Relaxed point defects in AgCuGeSe3 (Cc)

Each is one defect in a periodic cell, named by the atoms that it adds and removes. Nearby atoms may have rearranged, and its site needn't be the most stable one. Unless it was free, the lattice is the bulk crystal's, which may come from another functional.

One Se vacancy (Ag8Cu8Ge8Se23, charge -2), loosely relaxed in r2SCAN:
47
Lattice="-6.1163 -6.0859 6.5711 -6.1163 6.0859 6.5711 -7.9422 -6.0859 -6.6215" pbc="T T T"
Cu -9.786 -4.995 -3.605
Se -10.374 -6.976 -2.492
Se -10.164 -3.019 -2.505
Ge -6.931 -5.131 -0.292
Cu -10.519 -7.205 -0.072
Cu -7.032 -1.083 -0.038
Ge -13.953 -5.069 0.064
Ag -10.413 -3.122 0.202
Se -11.588 -9.261 0.522
Se -11.704 -5.298 0.787
Se -7.903 -3.127 0.757
Se -11.742 -0.981 0.778
Se -8.307 -6.957 0.949
Se -4.769 -0.94 0.879
Ag -11.537 -8.568 2.976
Cu -11.804 -4.978 3.17
Cu -8.339 0.913 3.21
Ge -15.243 -7.112 3.337
Ag -8.45 -3.013 3.317
Ag -4.752 2.984 3.264
Ge -8.223 -7.18 3.368
Ag -15.228 -3.088 3.371
Ge -4.71 -1.071 3.41
Ge -12.005 -0.557 3.466
Se -12.705 -2.886 3.921
Se -5.82 -3.046 3.989
Se -9.261 2.965 4.037
Se -13.024 -6.866 4.141
Se -16.591 -5.209 4.132
Se -9.605 -0.864 4.112
Se -9.574 -5.232 4.156
Se -6.055 0.867 4.158
Ag -13.275 -2.991 6.473
Cu -9.664 -0.965 6.494
Cu -6.039 5.022 6.487
Ge -16.556 -5.196 6.641
Ag -6.262 -3.049 6.593
Ge -9.587 -5.072 6.652
Ag -9.655 2.942 6.679
Se -10.635 -3.041 7.222
Se -7.06 3.021 7.3
Se -7.313 -5.287 7.351
Se -14.3 -5.228 7.383
Se -7.402 -0.883 7.455
Se -10.869 0.824 7.471
Cu -10.936 1.011 9.837
Se -12.079 -0.917 10.681

One Ge vacancy (Ag8Cu8Ge7Se24, charge -2), relaxed in r2SCAN:
47
Lattice="-6.1163 -6.0859 6.5711 -6.1163 6.0859 6.5711 -7.9422 -6.0859 -6.6215" pbc="T T T"
Cu -9.294 -4.957 -3.38
Se -9.934 -2.774 -2.9
Se -10.402 -6.967 -2.516
Se -6.999 -5.145 -2.447
Ag -10.668 -3.142 -0.508
Cu -10.581 -7.13 -0.117
Cu -7.052 -0.995 -0.084
Ge -14.058 -5.16 0.073
Ge -6.967 -5.027 0.073
Se -8.139 -3.026 0.609
Se -11.608 -9.114 0.735
Se -11.744 -5.186 0.749
Se -11.741 -0.928 0.837
Se -8.297 -6.994 0.851
Se -4.815 -0.894 0.866
Cu -11.87 -5.28 3.175
Ag -8.367 -3.019 3.21
Cu -8.34 1.005 3.204
Ag -15.431 -3.185 3.329
Ge -11.784 -1.045 3.349
Ag -11.853 -8.919 3.372
Ge -8.198 -7.133 3.394
Ge -4.725 -1.017 3.402
Ag -4.492 2.936 3.513
Se -12.786 -3.123 3.922
Se -5.828 -3.027 3.972
Se -9.299 3.037 3.991
Se -9.586 -5.188 4.134
Se -9.517 -0.864 4.126
Se -6.067 0.92 4.137
Se -13.17 -6.932 4.154
Se -16.595 -5.351 4.204
Ge -16.642 -4.993 6.525
Ag -13.111 -3.056 6.53
Cu -9.564 -1.012 6.519
Cu -6.043 5.037 6.475
Ag -6.232 -2.953 6.59
Ag -9.616 3.03 6.643
Ge -9.539 -5.052 6.668
Se -7.066 3.031 7.302
Se -7.281 -5.265 7.387
Se -14.389 -5.184 7.39
Se -10.571 -3.026 7.358
Se -10.833 0.857 7.429
Se -7.386 -0.85 7.548
Cu -10.831 1.059 9.872
Se -12.037 -0.906 10.649

One Ge vacancy (Ag8Cu8Ge7Se24, charge -3, atomic moments summing to 0.8 μB), relaxed in r2SCAN:
47
Lattice="-6.1163 -6.0859 6.5711 -6.1163 6.0859 6.5711 -7.9422 -6.0859 -6.6215" pbc="T T T"
Cu -9.296 -4.955 -3.374
Se -9.943 -2.77 -2.887
Se -10.385 -6.967 -2.516
Se -7 -5.145 -2.447
Ag -10.696 -3.14 -0.495
Cu -10.581 -7.128 -0.118
Cu -7.049 -0.993 -0.097
Ge -14.068 -5.17 0.058
Ge -6.964 -5.021 0.078
Se -8.125 -3.03 0.615
Se -11.596 -9.121 0.734
Se -11.755 -5.192 0.744
Se -8.295 -6.99 0.849
Se -11.743 -0.92 0.827
Se -4.811 -0.886 0.877
Cu -11.864 -5.247 3.171
Ag -8.382 -3.029 3.219
Cu -8.348 1 3.201
Ag -15.434 -3.191 3.337
Ge -11.783 -1.034 3.342
Ag -11.865 -8.949 3.389
Ge -8.192 -7.132 3.394
Ge -4.709 -1.018 3.403
Ag -4.507 2.946 3.54
Se -12.783 -3.108 3.911
Se -5.823 -3.016 3.967
Se -9.285 3.042 3.994
Se -13.135 -6.922 4.147
Se -9.58 -5.201 4.134
Se -9.525 -0.866 4.123
Se -6.066 0.911 4.12
Se -16.593 -5.361 4.193
Ge -16.639 -4.992 6.511
Ag -13.122 -3.059 6.53
Cu -9.555 -1.018 6.522
Cu -6.051 5.036 6.474
Ag -6.234 -2.943 6.602
Ge -9.534 -5.054 6.67
Ag -9.629 3.033 6.652
Se -10.577 -3.047 7.34
Se -7.065 3.022 7.297
Se -7.279 -5.261 7.386
Se -14.396 -5.185 7.386
Se -10.833 0.847 7.426
Se -7.388 -0.841 7.565
Cu -10.83 1.061 9.874
Se -12.034 -0.901 10.645

One interstitial Se atom (Ag8Cu8Ge8Se25, charge -2), loosely relaxed in r2SCAN:
49
Lattice="-6.1163 -6.0859 6.5711 -6.1163 6.0859 6.5711 -7.9422 -6.0859 -6.6215" pbc="T T T"
Cu -9.174 -4.982 -3.201
Se -6.86 -4.886 -2.573
Se -10.275 -2.968 -2.569
Se -10.372 -6.94 -2.519
Cu -9.743 -7.451 -0.236
Cu -7.017 -0.87 -0.149
Ag -14.061 -9.02 0.042
Ge -6.937 -5.005 -0.044
Cu -14.024 -0.948 -0.034
Ag -10.641 -3.049 0.139
Ag -3.705 -2.892 0.15
Se -11.992 -5.33 0.338
Se -11.406 -9.09 0.418
Se -7.986 -2.94 0.596
Se -8.381 0.772 0.937
Se -11.859 -0.887 0.972
Se -4.825 -0.756 1.06
Se -9.286 -6.092 1.711
Cu -11.474 -5.339 2.675
Ag -11.812 -8.874 2.961
Ag -8.591 -3.088 3.198
Cu -8.594 0.953 3.322
Ge -15.307 -7.072 3.353
Ag -15.338 -3.099 3.361
Se -12.688 -3.359 3.495
Ge -4.779 -0.977 3.525
Ag -4.946 3.101 3.457
Ge -8.419 -7.064 3.658
Se -13.002 -6.822 4.015
Se -5.961 -2.957 4.016
Se -16.695 -5.209 4.137
Ge -12.075 -1.13 4.127
Se -6.304 0.937 4.093
Se -9.439 3.033 4.124
Se -9.684 -0.951 4.277
Se -9.632 -5.184 4.651
Ag -12.827 -4.051 6.003
Se -13.424 -1.336 6.259
Ge -6.284 1.168 6.581
Ge -16.716 -5.193 6.653
Cu -9.73 -0.97 6.671
Ge -9.438 -4.955 7.019
Se -7.246 3.168 7.304
Se -10.72 -3.031 7.424
Se -7.465 -0.832 7.486
Se -10.852 0.982 7.489
Se -7.163 -5.134 7.597
Cu -11.061 1.097 9.871
Se -12.233 -0.794 10.767

One interstitial Ag atom (Ag9Cu8Ge8Se24, charge +1), relaxed in r2SCAN:
49
Lattice="-6.1163 -6.0859 6.5711 -6.1163 6.0859 6.5711 -7.9422 -6.0859 -6.6215" pbc="T T T"
Cu -9.314 -5.059 -3.463
Ag -5.991 -3.277 -3.138
Se -10.417 -6.962 -2.565
Se -10.189 -3.034 -2.628
Se -7.1 -5.377 -2.372
Cu -10.602 -7.138 -0.232
Cu -6.995 -1.009 -0.069
Ge -14 -5.029 0.032
Ag -10.485 -2.969 -0.012
Ag -3.543 -3.009 -0.017
Ge -6.892 -5.039 0.116
Se -11.583 -9.213 0.617
Se -11.715 -5.151 0.705
Se -7.961 -3.034 0.689
Se -8.23 -6.942 0.904
Se -11.792 -0.899 0.861
Se -4.757 -0.871 0.868
Ag -10.773 -7.277 2.371
Cu -11.845 -5 3.147
Ag -15.355 -3.065 3.243
Cu -8.349 1.045 3.17
Ge -15.271 -7.107 3.329
Ag -8.329 -3.009 3.317
Ag -4.802 2.983 3.325
Ge -8.089 -7.069 3.44
Ge -11.725 -1.061 3.369
Ge -4.741 -1.033 3.373
Se -9.293 3.1 3.935
Se -5.771 -3.055 3.954
Se -12.812 -3.047 3.981
Se -13.027 -6.93 4.105
Se -16.59 -5.195 4.124
Se -9.484 -0.832 4.096
Se -9.535 -5.171 4.18
Se -6.098 0.879 4.15
Ag -6.213 -2.999 6.541
Cu -9.622 -1.014 6.473
Cu -6.087 5.079 6.501
Ge -16.539 -5.099 6.636
Ag -13.148 -3.018 6.61
Ge -9.532 -5.029 6.702
Se -7.1 3.07 7.246
Se -10.592 -3.018 7.275
Se -14.295 -5.214 7.367
Se -7.268 -5.214 7.373
Se -7.374 -0.868 7.448
Se -10.754 0.877 7.378
Cu -10.878 1.026 9.755
Se -11.96 -0.865 10.708

One interstitial Ge atom (Ag8Cu8Ge9Se24, charge +2), loosely relaxed in r2SCAN:
49
Lattice="-6.1163 -6.0859 6.5711 -6.1163 6.0859 6.5711 -7.9422 -6.0859 -6.6215" pbc="T T T"
Cu -9.272 -5.056 -3.415
Ag -5.913 -3.274 -3.278
Se -10.201 -3.039 -2.63
Se -10.395 -6.954 -2.515
Se -7.059 -5.344 -2.373
Cu -10.544 -7.105 -0.155
Ge -14.046 -5.01 0.013
Ag -3.574 -3.026 -0.009
Ag -10.486 -2.896 -0.032
Cu -6.981 -1.02 0.01
Ge -6.887 -5.027 0.113
Se -11.634 -9.201 0.551
Se -11.743 -5.092 0.673
Se -7.977 -3.043 0.71
Se -8.177 -6.975 0.89
Se -11.813 -0.865 0.876
Se -4.733 -0.875 0.92
Ge -10.876 -7.239 2.291
Cu -11.806 -5.067 3.168
Ag -15.392 -3.063 3.212
Cu -8.336 1.027 3.16
Ge -15.285 -7.119 3.332
Ag -8.32 -3.023 3.343
Ag -4.818 2.991 3.323
Ge -8.111 -7.076 3.448
Ge -11.713 -1.066 3.368
Ge -4.718 -1.041 3.414
Se -12.824 -3.063 3.901
Se -5.753 -3.082 3.935
Se -9.279 3.059 3.945
Se -16.579 -5.194 4.137
Se -9.474 -0.842 4.093
Se -13.035 -6.97 4.16
Se -9.508 -5.162 4.241
Se -6.092 0.877 4.158
Ag -13.117 -3.031 6.503
Ag -6.339 -2.977 6.452
Cu -9.63 -1.029 6.464
Cu -6.115 5.1 6.504
Ge -16.51 -5.115 6.642
Ge -9.519 -5.03 6.758
Se -7.129 3.086 7.228
Se -10.6 -3.02 7.286
Se -14.261 -5.192 7.361
Se -7.253 -5.198 7.419
Se -10.756 0.858 7.385
Se -7.39 -0.855 7.464
Cu -10.856 0.987 9.757
Se -11.989 -0.87 10.717

Se in place of one Ag atom (Ag7Cu8Ge8Se25, charge +1), loosely relaxed in r2SCAN:
48
Lattice="-6.1163 -6.0859 6.5711 -6.1163 6.0859 6.5711 -7.9422 -6.0859 -6.6215" pbc="T T T"
Ag -5.672 -2.975 -3.185
Cu -9.244 -5.067 -3.138
Se -10.256 -3.008 -2.618
Se -10.409 -7.007 -2.52
Se -6.945 -5.156 -2.44
Cu -7.023 -1.015 -0.163
Cu -10.557 -7.162 -0.133
Ge -13.956 -5.088 -0.026
Ag -10.563 -3.06 0.009
Ag -3.5 -3.026 0.013
Ge -6.958 -5.029 0.065
Se -14.083 -9.485 0.684
Se -11.453 -9.2 0.68
Se -11.72 -5.268 0.735
Se -8.006 -3.019 0.663
Se -8.29 -6.994 0.805
Se -11.792 -0.89 0.817
Se -4.765 -0.863 0.767
Se -1.306 0.667 1.036
Cu -11.843 -5.056 3.111
Cu -8.302 0.999 3.149
Ge -15.294 -7.106 3.319
Ge -8.239 -7.113 3.326
Ag -15.364 -3.101 3.263
Ag -8.206 -3.011 3.306
Ge -11.749 -1.02 3.339
Ge -4.705 -1.008 3.302
Se -12.806 -3.033 3.913
Se -9.248 3.035 3.947
Se -13.041 -6.903 4.023
Se -9.576 -5.151 4.024
Se -9.494 -0.86 4.044
Se -16.662 -5.218 4.083
Se -5.72 -2.924 4.08
Se -6.055 0.91 4.092
Cu -9.735 -0.991 6.406
Ge -9.596 -5.047 6.509
Ag -13.084 -3.032 6.546
Cu -6.103 5.073 6.45
Ge -16.512 -5.134 6.562
Se -7.048 3.008 7.247
Se -14.277 -5.22 7.336
Se -10.55 -3.041 7.263
Se -7.508 -0.826 7.435
Se -10.824 0.884 7.373
Cu -11.011 1.157 9.743
Ag -10.975 -2.978 9.902
Se -12.124 -0.774 10.648

Se in place of one Cu atom (Ag8Cu7Ge8Se25, charge +1), loosely relaxed in r2SCAN:
48
Lattice="-6.1163 -6.0859 6.5711 -6.1163 6.0859 6.5711 -7.9422 -6.0859 -6.6215" pbc="T T T"
Se -9.939 -4.902 -3.743
Ag -5.786 -3.157 -3.234
Se -10.479 -6.958 -2.439
Se -10.533 -2.689 -2.405
Se -6.914 -5.309 -2.305
Cu -13.921 -1.166 -0.168
Cu -6.987 -0.992 -0.143
Ag -14.024 -9.081 0.016
Cu -10.46 -7.116 -0.006
Ag -3.538 -3.051 0
Ge -13.947 -5.088 0.074
Ge -6.806 -5.094 0.125
Ag -10.434 -3.039 0.277
Se -7.875 -3.062 0.639
Se -11.482 -9.123 0.687
Se -11.692 -5.235 0.773
Se -8.21 -6.987 0.885
Se -11.762 -0.873 0.921
Se -4.756 -0.907 0.867
Cu -11.92 -5.09 3.133
Ag -8.411 -3.141 3.199
Ag -15.305 -2.978 3.247
Cu -8.327 1.019 3.183
Ge -8.268 -7.128 3.385
Ge -15.279 -7.012 3.395
Ge -4.823 -1.047 3.371
Ge -11.671 -1.042 3.454
Se -5.835 -3.05 4.005
Se -12.786 -3.049 3.967
Se -9.322 3.027 3.966
Se -13.012 -6.993 4.055
Se -9.676 -5.234 4.069
Se -9.401 -0.903 4.089
Se -16.607 -5.085 4.164
Se -6.099 0.879 4.18
Cu -9.57 -0.967 6.454
Ge -9.579 -5.072 6.563
Ag -13.125 -3.066 6.595
Ge -16.534 -5.057 6.673
Se -7.245 -5.313 7.069
Se -10.54 -3.016 7.178
Se -7.083 2.999 7.255
Se -14.281 -5.241 7.382
Se -7.363 -0.899 7.501
Se -10.703 0.843 7.475
Ag -11.198 -3.059 9.686
Cu -10.91 1.032 9.848
Se -12.128 -0.849 10.664

Ag in place of one Se atom (Ag9Cu8Ge8Se23, charge +1), relaxed in r2SCAN:
48
Lattice="-6.1163 -6.0859 6.5711 -6.1163 6.0859 6.5711 -7.9422 -6.0859 -6.6215" pbc="T T T"
Cu -9.195 -5.094 -3.374
Se -10.354 -7.025 -2.555
Se -10.217 -3.084 -2.602
Se -6.923 -5.191 -2.498
Cu -10.308 -6.45 -0.325
Ag -3.589 -3.047 -0.152
Cu -7.059 -1.066 -0.106
Cu -14.027 -1.039 -0.081
Ge -6.884 -5.045 0.044
Ag -10.509 -3.2 0.023
Ge -14.039 -5.075 0.061
Ag -11.563 -8.654 0.445
Se -7.966 -3.079 0.738
Se -8.253 -6.955 0.826
Se -11.766 -0.939 0.84
Se -4.777 -0.902 0.884
Se -11.832 -5.298 0.956
Cu -8.317 0.921 3.115
Ag -15.354 -3.196 3.218
Ag -11.834 -9.086 3.299
Ge -11.722 -1.056 3.303
Ag -4.833 3.026 3.347
Ge -15.302 -7.133 3.424
Ge -8.266 -7.098 3.361
Cu -11.847 -5.023 3.368
Ag -8.193 -3.077 3.403
Ge -4.706 -1.023 3.389
Se -9.319 2.992 3.799
Se -5.624 -3.111 4.047
Se -12.847 -2.995 4.005
Se -13.024 -6.967 4.082
Se -9.476 -0.913 4.088
Se -16.65 -5.245 4.167
Se -9.58 -5.183 4.199
Se -6.085 0.864 4.177
Ag -6.412 -2.985 6.464
Cu -9.657 -1.059 6.462
Ag -13.177 -3.086 6.65
Ge -9.532 -5.069 6.72
Ge -16.669 -4.905 6.72
Se -7.15 3.031 7.229
Se -14.361 -5.264 7.309
Se -10.613 -3.068 7.29
Se -7.256 -5.235 7.428
Se -10.771 0.848 7.367
Se -7.437 -0.887 7.52
Cu -10.914 0.888 9.738
Se -12.141 -0.892 10.702

Ag in place of one Se atom (Ag9Cu8Ge8Se23, charge -1), relaxed in r2SCAN:
48
Lattice="-6.1163 -6.0859 6.5711 -6.1163 6.0859 6.5711 -7.9422 -6.0859 -6.6215" pbc="T T T"
Cu -9.753 -5.125 -3.653
Se -10.375 -7.055 -2.474
Ag -7.347 -4.923 -2.521
Se -10.026 -3.147 -2.503
Cu -10.52 -7.269 -0.054
Ge -7.005 -4.887 -0.012
Cu -7.037 -1.065 -0.005
Ge -13.976 -5.111 0.076
Ag -10.426 -3.25 0.175
Se -11.604 -9.305 0.578
Se -11.727 -1.062 0.689
Se -11.733 -5.376 0.798
Se -8.304 -6.912 0.933
Se -4.762 -0.969 0.883
Se -8.002 -2.971 1.012
Ag -11.66 -8.852 3.103
Cu -11.806 -5.064 3.17
Ge -11.98 -0.755 3.249
Cu -8.313 0.907 3.179
Ge -15.217 -7.154 3.349
Ag -4.657 2.902 3.321
Ge -8.207 -7.187 3.362
Ag -15.217 -3.157 3.352
Ge -4.716 -1.104 3.416
Ag -8.448 -2.959 3.607
Se -12.694 -2.971 3.93
Se -5.793 -3.082 4.027
Se -9.24 2.957 4
Se -16.593 -5.264 4.135
Se -9.677 -0.77 4.125
Se -13.005 -6.946 4.167
Se -9.576 -5.254 4.158
Se -6.056 0.828 4.171
Ag -13.245 -2.944 6.495
Cu -9.764 -0.974 6.512
Cu -6.069 4.976 6.466
Ge -16.547 -5.212 6.636
Ge -9.595 -5.107 6.639
Ag -6.287 -3.023 6.606
Ag -9.645 2.93 6.616
Se -7.307 -5.312 7.296
Se -10.631 -3.08 7.267
Se -7.07 2.987 7.303
Se -14.288 -5.187 7.365
Se -7.464 -0.894 7.472
Se -10.897 0.868 7.5
Cu -10.941 0.96 9.871
Se -12.056 -0.989 10.667

Ag in place of one Se atom (Ag9Cu8Ge8Se23, charge -3), loosely relaxed in r2SCAN:
48
Lattice="-6.1163 -6.0859 6.5711 -6.1163 6.0859 6.5711 -7.9422 -6.0859 -6.6215" pbc="T T T"
Cu -10.045 -5.362 -3.66
Ag -5.936 -3.493 -3.133
Se -10.024 -3.206 -2.592
Ag -7.673 -5.5 -2.361
Se -9.709 -7.159 -2.148
Cu -7.166 -0.984 -0.188
Ge -6.965 -4.77 -0.067
Ge -14.042 -5.012 0.019
Cu -10.52 -7.288 0.093
Ag -10.41 -3.177 0.067
Se -4.856 -0.89 0.549
Se -11.77 -5.309 0.7
Se -11.735 -1.007 0.69
Se -11.661 -9.258 0.783
Se -8.248 -6.839 0.993
Se -7.988 -2.887 0.99
Cu -11.809 -5.181 3.087
Ge -4.345 -0.572 3.172
Cu -8.455 1.103 3.19
Ge -15.25 -7.177 3.303
Ge -11.861 -0.801 3.276
Ge -8.144 -7.081 3.386
Ag -15.018 -3.344 3.431
Ag -4.692 2.921 3.376
Ag -8.009 -2.877 3.67
Se -12.488 -3.065 3.94
Se -9.387 3.157 3.914
Se -12.992 -7.079 4.012
Se -9.492 -5.096 4.014
Se -5.378 -2.71 3.956
Se -16.607 -5.245 4.121
Se -9.55 -0.792 4.087
Se -6.224 0.95 4.225
Ag -6.286 -3.007 6.407
Ge -9.67 -5.072 6.471
Ag -13.269 -2.893 6.47
Cu -9.77 -0.962 6.474
Ag -9.613 3.012 6.533
Cu -6.111 5.064 6.489
Ge -16.617 -5.112 6.636
Se -7.427 -5.239 7.301
Se -14.352 -5.139 7.344
Se -10.643 -3.054 7.274
Se -7.465 -0.853 7.417
Se -10.874 0.936 7.442
Se -7.096 3.077 7.39
Cu -10.948 1.165 9.82
Se -11.983 -0.852 10.689

Cu in place of one Se atom (Ag8Cu9Ge8Se23, charge +1), loosely relaxed in r2SCAN:
48
Lattice="-6.1163 -6.0859 6.5711 -6.1163 6.0859 6.5711 -7.9422 -6.0859 -6.6215" pbc="T T T"
Cu -9.61 -5.043 -3.6
Se -10.182 -7.043 -2.497
Se -10.11 -3.086 -2.514
Cu -7.734 -5.747 -2.173
Cu -10.454 -7.178 -0.106
Cu -13.99 -1.082 -0.115
Ge -7.079 -5.051 0.002
Cu -7.068 -1.063 -0.017
Ge -13.952 -5.091 0.053
Ag -10.451 -3.083 0.126
Se -11.569 -9.199 0.552
Se -11.687 -5.3 0.734
Se -11.79 -0.968 0.826
Se -7.989 -3.024 0.908
Se -4.762 -0.931 0.882
Se -8.289 -6.994 1.018
Ag -11.543 -8.629 3.03
Cu -11.721 -5.168 3.107
Cu -8.367 0.938 3.191
Ge -15.247 -7.128 3.333
Ag -15.202 -3.237 3.31
Ag -4.714 2.973 3.318
Ge -4.621 -1.006 3.393
Ge -12.054 -0.836 3.403
Ge -8.204 -7.188 3.465
Ag -8.401 -2.931 3.492
Se -12.68 -3.114 3.869
Se -5.764 -3.003 3.959
Se -16.651 -5.257 4.117
Se -9.685 -0.788 4.109
Se -9.263 2.952 4.086
Se -13.035 -6.914 4.172
Se -9.54 -5.231 4.17
Se -6.06 0.857 4.157
Ag -13.231 -2.977 6.41
Cu -9.724 -0.999 6.485
Ge -16.584 -5.15 6.646
Ag -6.195 -3.047 6.561
Ge -9.582 -5.077 6.654
Ag -9.66 2.922 6.699
Se -7.295 -5.267 7.309
Se -10.646 -3.063 7.261
Se -7.079 3.006 7.281
Se -14.323 -5.184 7.375
Se -7.413 -0.907 7.447
Se -10.939 0.809 7.433
Cu -11.013 1.017 9.804
Se -12.046 -0.929 10.705

Cu in place of one Se atom (Ag8Cu9Ge8Se23, charge -1), loosely relaxed in r2SCAN:
48
Lattice="-6.1163 -6.0859 6.5711 -6.1163 6.0859 6.5711 -7.9422 -6.0859 -6.6215" pbc="T T T"
Cu -9.467 -5.109 -3.553
Ag -5.697 -3.067 -3.311
Se -10.126 -3.097 -2.609
Se -10.327 -7.006 -2.457
Cu -7.174 -5.204 -2.39
Ge -7.03 -4.852 -0.095
Cu -7.025 -1.027 -0.068
Cu -10.52 -7.204 -0.044
Ag -10.419 -3.191 0.026
Ge -13.97 -5.051 0.067
Se -11.573 -9.241 0.651
Se -11.709 -1.018 0.692
Se -11.72 -5.297 0.79
Se -8.288 -6.882 0.9
Se -8.001 -2.939 0.934
Se -4.74 -0.908 0.884
Cu -11.81 -5.065 3.171
Ge -11.951 -0.769 3.24
Cu -8.311 0.934 3.155
Ge -15.236 -7.126 3.34
Ge -8.224 -7.142 3.344
Ag -15.224 -3.114 3.323
Ag -4.778 3.001 3.269
Ge -4.675 -1.031 3.403
Ag -8.43 -2.976 3.526
Se -12.696 -2.969 3.911
Se -5.765 -3.017 3.987
Se -9.255 2.987 3.951
Se -12.997 -6.982 4.105
Se -16.601 -5.216 4.112
Se -9.643 -0.775 4.091
Se -9.576 -5.23 4.178
Se -6.054 0.878 4.155
Ag -13.232 -2.929 6.486
Cu -9.71 -0.921 6.483
Cu -6.046 5.029 6.472
Ge -16.558 -5.147 6.623
Ag -6.215 -2.972 6.566
Ag -9.661 2.981 6.564
Ge -9.538 -5.057 6.671
Se -10.609 -3.031 7.227
Se -14.289 -5.169 7.333
Se -7.24 -5.248 7.328
Se -7.083 3.043 7.277
Se -10.922 0.903 7.423
Se -7.437 -0.857 7.453
Cu -10.939 1.017 9.802
Se -12.08 -0.897 10.666

Cu in place of one Se atom (Ag8Cu9Ge8Se23, charge -3), loosely relaxed in r2SCAN:
48
Lattice="-6.1163 -6.0859 6.5711 -6.1163 6.0859 6.5711 -7.9422 -6.0859 -6.6215" pbc="T T T"
Cu -9.647 -5.119 -3.583
Ag -6.09 -3.731 -3.066
Se -10.142 -3.074 -2.57
Se -9.53 -7.005 -2.161
Cu -7.542 -5.734 -2.212
Ge -6.98 -4.808 -0.159
Cu -7.104 -0.963 -0.231
Ag -3.542 -3.055 -0.076
Ge -14.047 -5.013 -0.004
Cu -10.464 -7.266 0.062
Ag -10.434 -3.158 0.113
Se -11.769 -5.315 0.672
Se -11.748 -0.975 0.729
Se -4.832 -0.859 0.652
Se -11.615 -9.227 0.822
Se -7.964 -2.901 0.889
Se -8.233 -6.851 1.002
Cu -11.787 -5.24 3.073
Cu -8.483 1.134 3.179
Ge -15.255 -7.122 3.302
Ge -11.906 -0.819 3.31
Ge -4.353 -0.683 3.292
Ge -8.161 -7.095 3.396
Ag -15.045 -3.257 3.396
Ag -4.784 2.936 3.352
Ag -8.141 -2.903 3.556
Se -12.494 -3.124 3.909
Se -9.462 3.172 3.888
Se -12.974 -7.154 3.963
Se -5.512 -2.782 3.963
Se -16.62 -5.186 4.105
Se -9.506 -5.132 4.063
Se -9.581 -0.782 4.063
Se -6.244 0.92 4.193
Ag -13.274 -2.911 6.442
Ge -9.643 -5.055 6.532
Ag -6.212 -2.976 6.479
Cu -9.773 -0.953 6.456
Cu -6.105 5.06 6.499
Ge -16.619 -5.091 6.632
Se -14.351 -5.158 7.33
Se -7.374 -5.21 7.3
Se -10.645 -3.037 7.269
Se -7.47 -0.844 7.415
Se -10.902 0.939 7.401
Se -7.123 3.074 7.351
Cu -10.969 1.142 9.793
Se -12.007 -0.855 10.7

Cu in place of one Ge atom (Ag8Cu9Ge7Se24, charge -3), relaxed in r2SCAN:
48
Lattice="-6.1163 -6.0859 6.5711 -6.1163 6.0859 6.5711 -7.9422 -6.0859 -6.6215" pbc="T T T"
Cu -9.243 -5.031 -3.377
Ag -5.689 -2.957 -3.181
Se -10.178 -2.999 -2.694
Se -10.394 -6.96 -2.502
Se -6.992 -5.138 -2.479
Ag -10.622 -3.097 -0.172
Cu -10.575 -7.123 -0.116
Cu -7.01 -1.006 -0.118
Ge -14.037 -5.152 0.046
Ge -6.972 -5.02 0.064
Se -11.546 -9.135 0.724
Se -8.04 -3.01 0.67
Se -8.3 -6.968 0.828
Se -11.763 -5.237 0.786
Se -11.784 -0.898 0.801
Se -4.774 -0.88 0.884
Cu -8.347 0.967 3.139
Cu -11.807 -5.154 3.204
Cu -15.217 -7.067 3.343
Ag -15.39 -3.117 3.339
Ag -8.376 -3.035 3.282
Ge -11.791 -1.024 3.329
Ge -8.235 -7.125 3.381
Ge -4.704 -1.014 3.396
Ag -4.73 3.036 3.446
Se -12.788 -3.095 3.913
Se -5.809 -3.017 3.956
Se -9.233 3.008 4.01
Se -13.003 -6.934 4.119
Se -16.632 -5.277 4.114
Se -9.534 -0.862 4.101
Se -6.082 0.891 4.094
Se -9.558 -5.192 4.167
Ge -16.623 -5.02 6.499
Ag -13.144 -3.04 6.544
Cu -9.583 -1.004 6.502
Cu -6.109 5.056 6.491
Ag -6.16 -2.963 6.599
Ge -9.529 -5.04 6.69
Ag -9.624 3.032 6.665
Se -14.375 -5.21 7.33
Se -10.592 -3.04 7.288
Se -7.06 3.017 7.298
Se -7.274 -5.22 7.398
Se -10.838 0.843 7.402
Se -7.393 -0.864 7.517
Cu -10.906 1.033 9.817
Se -12.093 -0.868 10.663

Cu in place of one Ge atom (Ag8Cu9Ge7Se24, charge -1), relaxed in r2SCAN:
48
Lattice="-6.1163 -6.0859 6.5711 -6.1163 6.0859 6.5711 -7.9422 -6.0859 -6.6215" pbc="T T T"
Cu -9.273 -5.026 -3.399
Se -10.204 -3.018 -2.671
Se -10.405 -6.979 -2.502
Se -7.007 -5.148 -2.434
Cu -10.568 -7.131 -0.118
Ag -10.614 -3.081 -0.144
Cu -7.02 -0.985 -0.129
Ge -14.013 -5.128 0.086
Ge -6.951 -5.034 0.078
Ag -3.505 -3.037 0.054
Se -8.056 -2.996 0.621
Se -11.564 -9.132 0.709
Se -11.728 -5.237 0.8
Se -8.303 -6.972 0.867
Se -11.778 -0.901 0.859
Se -4.788 -0.88 0.871
Cu -11.801 -5.167 3.212
Ag -8.361 -2.989 3.216
Cu -8.338 1.014 3.172
Ag -11.852 -9.029 3.326
Cu -15.247 -7.13 3.281
Ag -15.392 -3.131 3.3
Ag -4.753 2.989 3.349
Ge -8.22 -7.124 3.397
Ge -11.784 -1.033 3.373
Ge -4.72 -1.025 3.404
Se -12.797 -3.107 3.94
Se -5.825 -3.042 3.947
Se -9.293 3.033 3.989
Se -13.043 -6.919 4.096
Se -9.508 -0.842 4.117
Se -16.617 -5.284 4.154
Se -9.535 -5.156 4.155
Se -6.089 0.885 4.167
Ge -16.611 -5.03 6.537
Ag -13.149 -3.031 6.547
Cu -9.579 -0.998 6.504
Cu -6.078 5.061 6.487
Ag -6.155 -2.999 6.551
Ge -9.525 -5.042 6.677
Se -10.586 -3.01 7.292
Se -7.067 3.036 7.292
Se -14.355 -5.207 7.363
Se -7.268 -5.234 7.405
Se -10.812 0.864 7.414
Se -7.364 -0.898 7.498
Cu -10.887 1.031 9.822
Se -12.069 -0.882 10.668
